Relaxed point defects in Bi2AsS2 (C2/m)

Each is one defect in a periodic cell, named by the atoms that it adds and removes. Nearby atoms may have rearranged, and its site needn't be the most stable one. Unless it was free, the lattice is the bulk crystal's, which may come from another functional.

One S vacancy (As10Bi20S19), loosely relaxed in r2SCAN+rVV10:
49
Lattice="10.8405 0 -0.0717 5.4203 -10.1428 -0.0358 4.8727 0 -11.7262" pbc="T T T"
As 11.504 -10.133 -11.672
As 16.927 -8.144 -11.7
As 11.5 -6.083 -11.727
As 16.955 -4.048 -11.686
As 11.52 -1.992 -11.642
Bi 17.38 -6.109 -9.859
Bi 17.384 -10.133 -9.769
Bi 11.89 -8.098 -9.814
Bi 11.938 -4.065 -9.843
Bi 6.549 -2.013 -9.779
S 14.848 -6.082 -9.051
S 14.837 -10.128 -9.027
S 9.419 -4.1 -9.02
S 14.914 -1.984 -8.976
S 9.411 -8.181 -8.92
Bi 14.654 -8.094 -7.152
Bi 14.717 -4.051 -7.207
Bi 9.281 -6.088 -7.146
Bi 9.229 -2.027 -7.111
S 17.2 -8.097 -6.925
S 11.819 -6.089 -6.851
S 11.782 -2.019 -6.919
Bi 4.247 -0.001 -6.853
S 6.408 -4.063 -6.794
S 9.246 -0.024 -5.069
S 14.674 -6.079 -5.027
S 9.258 -4.041 -5.013
S 9.268 -8.089 -4.898
S 3.808 -2.056 -4.917
Bi 11.848 0 -4.918
Bi 11.808 -4.024 -4.777
Bi 11.781 -8.115 -4.697
Bi 6.377 -6.104 -4.695
Bi 6.329 -2.066 -4.634
S 6.284 -8.153 -2.864
S 11.731 -6.085 -2.892
S 11.718 -1.999 -2.91
S 6.326 -4.067 -2.76
S 6.251 -0.004 -2.801
Bi 14.629 -8.134 -2.082
Bi 9.143 -10.137 -1.983
Bi 9.226 -6.093 -2.047
Bi 9.227 -2.017 -2.045
Bi 3.751 -4.039 -1.939
As 9.641 -8.098 -0.153
As 9.684 -4.041 -0.178
As 9.643 -0.008 -0.169
As 4.207 -6.105 -0.144
As 4.235 -2.018 -0.092

One S vacancy (As10Bi20S19, charge +1, atomic moments summing to 0.6 μB), relaxed in r2SCAN+rVV10:
49
Lattice="10.8405 0 -0.0717 5.4203 -10.1428 -0.0358 4.8727 0 -11.7262" pbc="T T T"
As 11.502 -10.139 -11.707
As 16.918 -8.131 -11.704
As 11.505 -6.076 -11.702
As 16.942 -4.07 -11.687
As 11.507 -2.006 -11.658
Bi 11.951 -8.122 -9.851
Bi 17.358 -10.137 -9.812
Bi 17.373 -6.115 -9.842
Bi 11.954 -4.052 -9.83
Bi 6.57 -2.007 -9.815
S 14.836 -10.134 -9.014
S 9.438 -8.137 -8.97
S 14.851 -6.08 -9.046
S 9.434 -4.081 -9.017
S 14.903 -2.01 -9.02
Bi 14.738 -4.039 -7.189
Bi 14.683 -8.076 -7.148
Bi 9.301 -6.074 -7.139
Bi 9.263 -2.045 -7.117
Bi 9.414 -10.128 -7.048
S 17.233 -8.107 -6.897
S 11.82 -2.014 -6.88
S 11.84 -6.076 -6.84
S 6.432 -4.064 -6.788
S 9.293 -8.129 -4.964
S 14.685 -6.085 -5.029
S 9.276 -4.05 -5.006
S 3.866 -2.024 -4.958
S 9.219 -0.015 -5.042
Bi 11.825 -4.001 -4.79
Bi 11.785 -0.004 -4.792
Bi 6.387 -6.141 -4.719
Bi 11.818 -8.029 -4.641
Bi 6.388 -2.149 -4.577
S 11.699 -6.095 -2.879
S 11.713 -2.012 -2.871
S 11.699 -10.141 -2.838
S 6.278 -8.138 -2.83
S 6.286 -4.056 -2.771
Bi 14.614 -8.133 -2.061
Bi 9.183 -10.14 -2.023
Bi 9.167 -6.101 -2.02
Bi 9.213 -2.017 -2.022
Bi 3.704 -4.04 -1.926
As 9.633 -8.118 -0.162
As 9.669 -4.054 -0.179
As 9.639 -0.005 -0.154
As 4.214 -6.102 -0.136
As 4.225 -2.009 -0.108

One S vacancy (As10Bi20S19, charge -2), loosely relaxed in r2SCAN+rVV10:
49
Lattice="10.8405 0 -0.0717 5.4203 -10.1428 -0.0358 4.8727 0 -11.7262" pbc="T T T"
As 16.954 -8.132 -11.672
As 16.93 -4.072 -11.726
As 11.512 -6.065 -11.61
As 11.47 -2.058 -11.6
Bi 12.012 -8.191 -9.887
Bi 6.699 -1.984 -9.929
Bi 17.381 -6.087 -9.838
Bi 11.904 -0.021 -9.753
Bi 11.916 -4.061 -9.69
S 14.86 -6.158 -9.06
S 14.928 -2.032 -9.06
S 14.829 -10.134 -8.975
S 9.486 -8.193 -9.05
S 9.375 -3.91 -9.044
Bi 9.315 -6.086 -7.193
Bi 14.794 -4.039 -7.194
Bi 3.943 -0.035 -7.13
Bi 14.6 -8.095 -7.027
S 11.845 -6.01 -6.956
Bi 9.197 -2.022 -7.048
S 17.174 -8.115 -6.86
S 6.456 -4.121 -6.809
S 11.771 -2.003 -6.814
S 6.43 -0.001 -6.697
S 9.194 -7.968 -5.131
S 14.693 -10.109 -4.959
S 14.697 -6.089 -5.044
S 9.26 -4.104 -5.047
S 3.875 -2.111 -5.013
Bi 6.417 -6.074 -4.767
Bi 11.811 -4.094 -4.799
Bi 17.262 -10.131 -4.694
Bi 11.674 -8.2 -4.453
Bi 6.34 -1.921 -4.259
S 11.643 -2.057 -2.866
S 6.265 -8.09 -2.793
S 11.642 -6.02 -2.821
S 6.236 -4.117 -2.76
Bi 9.8 -10.141 -2.631
Bi 14.606 -8.116 -1.994
Bi 9.146 -6.09 -1.952
Bi 3.714 -4.034 -1.903
Bi 9.145 -2.032 -1.912
As 9.718 -8.3 -0.363
As 4.216 -1.854 -0.277
As 6.678 -10.137 -0.113
As 15.092 -10.14 -0.136
As 4.218 -6.081 -0.068
As 9.627 -4.072 -0.084

One S vacancy (As10Bi20S19, charge +2), relaxed in HSE06:
49
Lattice="10.8405 0 -0.0717 5.4203 -10.1428 -0.0358 4.8727 0 -11.7262" pbc="T T T"
As 16.907 -8.073 -11.722
As 11.51 -6.075 -11.668
As 16.926 -4.073 -11.681
As 11.493 -2.067 -11.69
As 6.088 0 -11.707
Bi 12.001 -8.152 -9.893
Bi 6.617 -1.993 -9.866
Bi 11.89 -0.003 -9.914
Bi 17.356 -6.089 -9.822
Bi 11.96 -4.061 -9.81
S 9.482 -8.168 -8.976
S 14.874 -6.066 -9.027
S 9.477 -4.087 -8.996
S 14.987 -1.943 -8.962
S 9.458 -0.008 -8.961
Bi 8.701 -10.113 -7.301
Bi 14.756 -8.045 -7.165
Bi 9.381 -6.115 -7.104
Bi 14.804 -3.995 -7.143
Bi 9.329 -2.081 -7.131
S 17.288 -8.07 -6.858
S 11.902 -6.075 -6.8
S 6.481 -4.058 -6.753
S 11.86 -2.048 -6.813
S 9.384 -8.278 -5.164
S 14.738 -6.078 -5.069
S 3.907 -1.905 -5.106
S 9.317 -4.072 -5.028
S 9.196 -0.009 -5.025
Bi 11.838 -4.04 -4.756
Bi 6.413 -6.115 -4.701
Bi 11.852 -8.037 -4.606
Bi 6.39 -2.127 -4.57
Bi 11.697 -0.012 -4.627
S 11.628 -6.135 -2.869
S 11.698 -10.135 -2.819
S 6.26 -8.117 -2.798
S 6.244 -4.011 -2.792
S 11.683 -2.023 -2.835
Bi 9.207 -10.132 -2.032
Bi 14.62 -8.122 -2.017
Bi 9.125 -6.093 -1.964
Bi 9.201 -2.024 -2.003
Bi 3.701 -4.054 -1.896
As 9.625 -8.127 -0.159
As 9.657 -4.052 -0.167
As 4.221 -6.102 -0.096
As 4.215 -2.003 -0.122
As 9.644 -0.012 -0.148

One S vacancy (As10Bi20S19, charge +1, atomic moments summing to 0.6 μB), loosely relaxed in HSE06:
49
Lattice="10.8405 0 -0.0717 5.4203 -10.1428 -0.0358 4.8727 0 -11.7262" pbc="T T T"
As 11.498 -10.14 -11.71
As 16.919 -8.131 -11.707
As 11.504 -6.062 -11.713
As 16.942 -4.081 -11.694
As 11.504 -2.009 -11.662
Bi 11.923 -8.1 -9.892
Bi 17.36 -6.115 -9.857
Bi 17.339 -10.14 -9.832
Bi 11.93 -4.055 -9.846
Bi 6.549 -2.023 -9.847
S 14.854 -10.139 -8.998
S 9.456 -8.135 -8.96
S 14.872 -6.08 -9.035
S 9.448 -4.085 -9.007
S 14.919 -2.014 -9.015
Bi 14.71 -8.066 -7.155
Bi 14.758 -4.036 -7.193
Bi 9.441 -10.121 -7.071
Bi 9.322 -6.069 -7.144
Bi 9.292 -2.047 -7.123
S 17.23 -8.095 -6.876
S 11.816 -2.016 -6.857
S 11.838 -6.082 -6.813
S 6.428 -4.053 -6.764
S 14.689 -6.089 -5.055
S 9.235 -0.018 -5.064
S 9.299 -8.136 -4.994
S 9.279 -4.054 -5.028
S 3.873 -2.014 -4.998
Bi 11.804 -4.002 -4.796
Bi 11.777 -0.002 -4.791
Bi 6.368 -6.148 -4.722
Bi 11.795 -8.021 -4.613
Bi 6.361 -2.174 -4.546
S 11.673 -6.091 -2.886
S 11.683 -2.007 -2.889
S 11.679 -10.141 -2.845
S 6.253 -8.134 -2.84
S 6.273 -4.065 -2.775
Bi 9.197 -10.14 -2.008
Bi 14.629 -8.126 -2.035
Bi 9.181 -6.103 -1.993
Bi 9.224 -2.022 -1.998
Bi 3.734 -4.036 -1.898
As 9.637 -8.125 -0.153
As 9.67 -4.058 -0.167
As 4.216 -6.1 -0.125
As 4.225 -2.003 -0.1
As 9.637 -0.004 -0.148

One S vacancy (As10Bi20S19), relaxed in HSE06:
49
Lattice="10.8405 0 -0.0717 5.4203 -10.1428 -0.0358 4.8727 0 -11.7262" pbc="T T T"
As 11.5 -10.133 -11.667
As 16.927 -8.142 -11.701
As 11.5 -6.074 -11.732
As 16.954 -4.053 -11.691
As 11.517 -2 -11.646
Bi 17.369 -6.105 -9.874
Bi 11.919 -4.069 -9.853
Bi 17.363 -10.137 -9.793
Bi 11.875 -8.085 -9.836
Bi 6.536 -2.024 -9.795
S 14.857 -10.13 -9.014
S 14.872 -6.075 -9.041
S 9.436 -4.103 -9.012
S 14.939 -1.988 -8.964
S 9.435 -8.175 -8.913
Bi 14.68 -8.083 -7.156
Bi 9.305 -6.085 -7.156
Bi 14.743 -4.044 -7.21
Bi 9.254 -2.027 -7.112
Bi 9.612 -10.134 -6.885
S 17.202 -8.101 -6.906
S 11.782 -2.009 -6.898
S 11.818 -6.093 -6.826
S 6.408 -4.056 -6.772
S 9.259 -0.025 -5.096
S 14.677 -6.083 -5.046
S 9.261 -4.046 -5.032
S 9.272 -8.099 -4.919
S 3.811 -2.043 -4.942
Bi 11.834 0.001 -4.914
Bi 11.786 -4.026 -4.779
Bi 11.76 -8.118 -4.685
Bi 6.356 -6.111 -4.694
Bi 6.304 -2.084 -4.613
S 6.27 -8.145 -2.868
S 11.708 -6.081 -2.907
S 11.699 -2 -2.922
S 6.312 -4.073 -2.77
S 6.228 -0.005 -2.807
Bi 14.649 -8.13 -2.066
Bi 9.156 -10.138 -1.97
Bi 9.24 -6.098 -2.034
Bi 9.249 -2.023 -2.026
Bi 3.774 -4.035 -1.926
As 9.645 -8.102 -0.151
As 9.685 -4.053 -0.179
As 9.643 -0.007 -0.166
As 4.211 -6.098 -0.147
As 4.237 -2.016 -0.089
